Relaxed surfaces of Cu3Se4 (R-3m)

Miller indices refer to the conventional cell with roughly a = 3.9 Å, c = 34.1 Å. A slab's termination, or an adsorbate's site, needn't be the most stable one. Unless it was free, the lattice is the bulk crystal's, which may come from another functional.

A (01-12) slab (24 Cu and 32 Se atoms), relaxed in r2SCAN+rVV10:
56
Lattice="7.5928 0 0 0 11.3991 0 0 0 27.633" pbc="T T F"
Se 4.539 0.077 7.327
Se 6.908 0.079 7.328
Se 1.931 3.587 8.393
Se 5.722 3.265 8.481
Cu 0.141 1.93 8.599
Cu 3.724 1.916 8.631
Se 5.697 5.634 8.966
Se 1.926 5.902 8.994
Cu 4.013 10.381 9.344
Se 1.921 0.311 9.387
Cu 7.411 10.4 9.366
Cu 3.853 6.251 10.307
Cu 7.566 6.264 10.251
Cu 1.943 2.395 10.532
Cu 5.7 2.277 10.635
Se 5.694 11.319 10.749
Se 0.105 8.566 10.842
Se 3.759 8.566 10.847
Se 0.048 2.782 11.895
Se 3.792 2.791 11.951
Cu 1.928 9.41 12.217
Cu 5.757 9.468 12.278
Se 0.01 5.132 12.359
Se 3.786 5.158 12.44
Se 0.151 10.612 13.346
Se 3.722 10.51 13.474
Cu 1.857 5.514 13.74
Cu 5.731 5.572 13.717
Cu 0.054 1.46 13.841
Cu 3.772 1.402 13.865
Se 5.781 7.863 14.107
Se 1.759 7.761 14.235
Se 5.717 1.815 15.141
Se 1.901 1.842 15.223
Cu 3.746 8.905 15.303
Cu 7.575 8.963 15.365
Se 5.711 4.183 15.631
Se 1.862 4.192 15.686
Se 1.805 9.807 16.739
Se 5.744 9.806 16.735
Se 3.809 7.054 16.833
Cu 3.803 4.697 16.947
Cu 7.56 4.578 17.049
Cu 1.937 0.71 17.331
Cu 5.65 0.723 17.275
Se 7.582 6.663 18.195
Cu 2.092 7.973 18.216
Cu 5.49 7.992 18.238
Se 7.577 1.071 18.587
Se 3.806 1.34 18.615
Cu 1.769 5.043 18.983
Cu 5.779 5.058 18.95
Se 3.782 3.708 19.1
Se 7.572 3.387 19.189
Se 2.595 6.894 20.254
Se 4.964 6.897 20.254

A (11-26) slab (18 Cu and 24 Se atoms), relaxed in r2SCAN+rVV10:
42
Lattice="6.5756 0 0 2.1919 11.813 0 0 0 25.9065" pbc="T T F"
Se 4.829 1.769 7.822
Se 4.43 10.346 7.8
Se 4.568 4.014 8.528
Se 2.131 10.023 8.606
Cu 3.15 0.463 8.72
Se 7.255 7.133 9.005
Cu 5.668 8.787 9.005
Cu 6.44 5.032 9.443
Cu 5.719 0.273 9.461
Se 1.265 1.263 9.905
Cu 2.398 8.226 10.277
Se 1.261 3.547 10.629
Cu 3.566 4.154 10.624
Se 4.468 9.241 10.995
Se 3.53 6.343 11.421
Cu 4.409 11.588 11.548
Se 4.507 0.415 11.557
Se 4.45 2.744 12.309
Cu 5.448 7.573 12.364
Se 7.614 8.662 12.44
Cu 6.625 3.628 12.645
Cu 7.622 10.848 13.262
Se 6.633 5.813 13.466
Cu 2.223 6.902 13.543
Se 3.222 11.732 13.597
Se 0.973 2.247 14.35
Cu 3.262 2.888 14.358
Se 4.142 8.133 14.485
Se 3.204 5.234 14.911
Cu 4.106 10.321 15.283
Se 6.41 10.929 15.278
Cu 5.273 6.25 15.629
Se 4.215 1.4 16.002
Cu 6.336 2.39 16.446
Cu 7.807 9.444 16.464
Cu 2.004 5.688 16.902
Se 6.992 7.342 16.901
Cu 2.329 2.199 17.186
Se 5.541 4.452 17.301
Se 3.104 10.461 17.378
Se 0.651 0.894 18.084
Se 3.241 4.129 18.107

A (10-14) slab (12 Cu and 16 Se atoms), relaxed in r2SCAN+rVV10:
28
Lattice="3.7964 0 0 0 12.0146 0 0 0 24.4377" pbc="T T F"
Se 1.898 6.349 7.034
Se 0 9.688 7.151
Se 1.898 4.001 7.565
Cu 0 7.473 7.901
Cu 1.898 10.994 7.959
Se 0 0.531 8.389
Cu 0 2.894 8.429
Cu 1.898 3.663 10.006
Se 0 7.163 10.262
Se 1.898 10.429 10.457
Cu 0 11.992 10.771
Se 0 4.853 10.928
Se 1.898 1.636 11.223
Cu 1.898 8.237 11.152
Se 0 11.578 13.215
Cu 0 4.977 13.286
Se 1.898 8.361 13.509
Cu 1.898 1.223 13.666
Se 0 2.786 13.981
Se 1.898 6.052 14.175
Cu 0 9.551 14.431
Se 1.898 0.668 16.049
Cu 1.898 10.32 16.009
Cu 0 2.22 16.479
Cu 1.898 5.741 16.536
Se 0 9.214 16.872
Se 1.898 3.526 17.286
Se 0 6.865 17.404

A (0 1 -1 11) slab (30 Cu and 40 Se atoms), relaxed in r2SCAN+rVV10:
70
Lattice="7.5928 0 0 1.8982 16.4457 0 0 0 25.3299" pbc="T T F"
Se 4.591 12.127 7.368
Se 7.065 12.063 7.512
Se 7.523 2.821 7.598
Cu 5.774 14.218 8.032
Se 3.784 4.028 8.267
Se 3.763 15.46 8.257
Se 7.734 15.511 8.345
Se 3.762 6.308 8.866
Cu 1.88 2.773 9.008
Cu 3.801 10.701 9.024
Cu 5.731 2.921 9.145
Cu 7.759 4.541 9.051
Se 7.558 6.771 9.072
Cu 7.582 10.616 9.327
Cu 3.821 13.328 9.356
Cu 7.659 13.361 9.435
Se 5.611 9.306 9.706
Se 1.995 9.421 9.671
Se 1.979 0.646 9.985
Se 5.65 0.705 10.059
Cu 1.917 6.807 10.544
Cu 5.65 6.817 10.548
Se 1.957 12.996 10.705
Se 5.721 13.082 10.84
Se 1.691 4.105 10.956
Se 5.648 4.129 11.158
Cu 7.618 0.468 11.38
Cu 3.792 0.383 11.489
Cu 1.769 10.78 11.546
Cu 5.741 10.791 11.483
Se 3.794 6.834 12.133
Se 7.602 6.811 12.146
Se 1.955 14.766 12.353
Se 5.72 14.739 12.536
Cu 3.796 4.396 12.665
Cu 7.593 4.396 12.665
Se 3.771 10.498 12.794
Se 7.536 10.47 12.977
Se 3.799 1.957 13.197
Se 7.584 1.98 13.184
Cu 3.801 8.408 13.841
Cu 3.75 14.446 13.846
Cu 7.722 14.457 13.784
Cu 7.568 8.323 13.95
Se 1.944 4.662 14.172
Se 5.902 4.686 14.374
Se 3.77 12.155 14.49
Se 7.535 12.241 14.625
Cu 1.943 1.974 14.782
Cu 5.676 1.984 14.786
Se 1.943 8.086 15.271
Se 5.614 8.145 15.345
Se 3.88 15.931 15.624
Se 7.496 15.816 15.659
Cu 1.832 11.876 15.894
Cu 5.67 11.908 15.974
Cu 1.909 14.62 16.003
Cu 1.862 5.87 16.185
Se 7.627 2.02 16.258
Cu 7.426 4.25 16.278
Cu 5.713 6.018 16.322
Cu 5.69 14.536 16.306
Se 3.831 2.483 16.464
Se 1.757 9.726 16.985
Se 3.809 4.763 17.063
Se 5.728 9.777 17.072
Cu 3.717 11.019 17.298
Se 7.663 5.97 17.732
Se 2.426 13.174 17.818
Se 4.9 13.11 17.962

A (01-15) slab (24 Cu and 32 Se atoms), relaxed in r2SCAN+rVV10:
56
Lattice="7.5928 0 0 1.8982 12.4564 0 0 0 25.8175" pbc="T T F"
Se 2.722 8.298 7.076
Se 5.148 8.337 7.082
Se 3.512 3.42 8.045
Se 7.281 3.416 8.005
Cu 2.196 7.034 8.943
Cu 5.827 7.054 8.909
Cu 1.985 9.634 8.916
Se 7.656 11.021 8.856
Cu 1.544 2.505 9.039
Cu 5.727 9.671 8.951
Se 3.842 11.132 8.978
Cu 5.356 2.471 9.085
Se 2.442 4.738 9.734
Se 6.228 4.741 9.687
Se 7.815 7.332 10.156
Se 5.708 0.571 10.354
Se 1.892 0.652 10.382
Se 4.036 7.292 10.444
Cu 7.627 9.609 10.814
Cu 3.84 9.633 10.858
Cu 7.647 5.339 11.553
Cu 3.834 0.972 11.708
Cu 7.58 0.956 11.736
Cu 3.778 5.29 11.678
Se 1.916 9.674 12.283
Se 5.734 9.665 12.297
Se 7.711 3.109 12.634
Se 3.857 3.094 12.68
Se 1.798 5.884 13.115
Se 5.652 5.898 13.07
Se 1.898 11.774 13.466
Se 5.673 11.784 13.452
Cu 1.929 8.036 14.013
Cu 5.674 8.02 14.041
Cu 5.73 3.703 14.071
Cu 1.861 3.654 14.197
Cu 3.78 11.84 14.936
Cu 7.567 11.816 14.891
Se 5.473 1.7 15.305
Se 7.616 8.341 15.367
Se 3.801 8.421 15.395
Se 1.693 1.66 15.593
Se 7.066 4.255 16.015
Se 3.281 4.251 16.062
Cu 4.152 6.521 16.664
Cu 7.965 6.488 16.71
Cu 3.682 1.938 16.84
Cu 7.313 1.958 16.806
Se 7.565 10.316 16.772
Cu 1.829 11.815 16.833
Cu 5.679 11.778 16.798
Se 3.751 10.428 16.893
Se 2.228 5.577 17.744
Se 5.997 5.572 17.704
Se 4.361 0.655 18.667
Se 6.787 0.695 18.673

A (11-23) slab (18 Cu and 24 Se atoms), relaxed in r2SCAN+rVV10 with the first 16 atoms held:
42
Lattice="6.5756 0 0 -1.0959 11.3462 0 0 0 25.1563" pbc="T T F"
Se 3.288 9.459 10.601
Cu 5.48 10.711 10.813
Se 2.192 0.617 11.025
Cu 2.192 2.879 11.409
Se 4.384 3.691 11.547
Se 4.384 6.068 11.95
Cu 0 6.879 12.088
Se 0 9.142 12.472
Cu 2.192 10.394 12.684
Se 5.48 0.299 12.897
Cu 5.48 2.562 13.281
Se 1.096 3.373 13.418
Se 1.096 5.75 13.822
Cu 3.288 6.561 13.959
Se 3.288 8.824 14.343
Cu 5.48 10.076 14.556
Se 2.77 0.884 7.072
Se 4.236 4.219 7.544
Se 4.042 6.58 7.845
Cu 0.783 0.557 8.116
Cu 2.382 2.871 8.158
Cu -0.664 7.43 8.889
Se 0.133 9.63 8.891
Cu 2.28 10.937 8.993
Se 5.39 0.923 9.229
Cu 5.302 3.287 9.391
Se 0.997 3.964 9.674
Se 1.105 6.381 10.013
Cu 3.39 7.187 10.042
Se 1.023 11.268 14.846
Cu 2.078 2.232 15.262
Se 4.339 3.043 15.291
Se 4.484 5.444 15.709
Cu 0.199 6.177 16.008
Cu 2.201 9.793 16.339
Cu 5.842 1.653 16.39
Se 4.436 10.746 16.599
Se 0.331 8.372 16.983
Cu 2.821 6.107 17.133
Se 1.162 2.54 17.4
Se 0.985 4.853 17.842
Se 2.421 8.169 18.091

A (11-20) slab (36 Cu and 48 Se atoms), relaxed in r2SCAN+rVV10:
84
Lattice="6.5756 0 0 -2.1919 22.3727 0 0 0 25.5292" pbc="T T F"
Se 4.197 6.579 6.783
Se 4.252 4.218 6.933
Se 2.743 0.908 7.028
Se -0.789 9.815 7.187
Cu 2.358 3.044 7.758
Cu -0.535 7.589 7.787
Cu 0.747 0.838 8.104
Se 3.664 9.955 8.229
Se 3.265 15.485 8.446
Se 3.056 17.871 8.412
Cu 3.473 7.631 8.806
Cu 5.282 3.719 8.957
Se 1.222 6.78 9.007
Se 1.008 4.336 9.118
Se 1.157 12.161 9.066
Cu 1.213 22.353 9.133
Se 5.37 1.367 9.175
Cu -1.024 11.12 9.18
Se -0.917 21.134 9.252
Cu -1.711 18.938 9.368
Cu 1.475 14.41 9.46
Cu 4.189 14.77 10.472
Cu 2.305 18.769 10.454
Se 4.294 12.438 10.717
Se -0.129 15.57 10.694
Se 0.017 18.002 10.65
Se 2.29 21.06 10.832
Se 4.399 6.996 10.921
Cu 0.13 7.56 10.946
Cu 0.051 0.11 10.988
Se 4.335 4.592 10.954
Cu 2.184 11.216 10.969
Se 2.203 1.413 11.118
Cu 2.142 3.708 11.072
Se 0.159 9.877 11.13
Se 3.247 15.63 12.502
Se 3.279 18.026 12.531
Cu -1.065 18.827 12.588
Se 5.385 1.418 12.663
Se 3.334 9.97 12.697
Cu -1.071 11.251 12.745
Cu 0.99 14.895 12.657
Cu 3.313 0.065 12.785
Se -1.049 21.156 12.832
Cu 5.373 3.709 12.872
Cu 3.319 7.64 12.941
Se 1.001 12.604 12.866
Se 1.055 4.444 13.027
Se 1.087 6.839 12.998
Se 4.394 12.599 14.411
Se 2.351 21.064 14.399
Cu 2.243 11.297 14.541
Cu 4.334 14.895 14.457
Cu 6.567 0.029 14.56
Se -0.049 15.779 14.575
Se 0.015 18.182 14.608
Cu 2.321 18.746 14.584
Se 0.098 9.873 14.697
Se 2.102 1.251 14.812
Se 4.254 4.384 14.835
Se 4.401 6.816 14.879
Cu 1.997 3.584 15.057
Cu 0.113 7.583 15.075
Cu 5.859 3.224 16.069
Cu 2.673 7.751 16.161
Se 3.467 9.948 16.278
Cu 1.168 22.307 16.349
Cu -0.979 11.167 16.396
Se 0.986 12.553 16.355
Se 3.2 15.523 16.411
Se 5.54 0.975 16.463
Se 3.414 17.967 16.523
Cu 0.899 14.905 16.572
Cu -0.91 18.817 16.723
Se 1.073 4.299 17.083
Se 0.864 6.685 17.118
Se -0.72 21.142 17.3
Cu 2.939 12.025 17.425
Cu 1.657 18.776 17.743
Cu 4.55 14.23 17.771
Se 1.403 21.001 18.343
Se 4.935 12.095 18.501
Se -0.131 15.405 18.596
Se -0.187 17.765 18.746
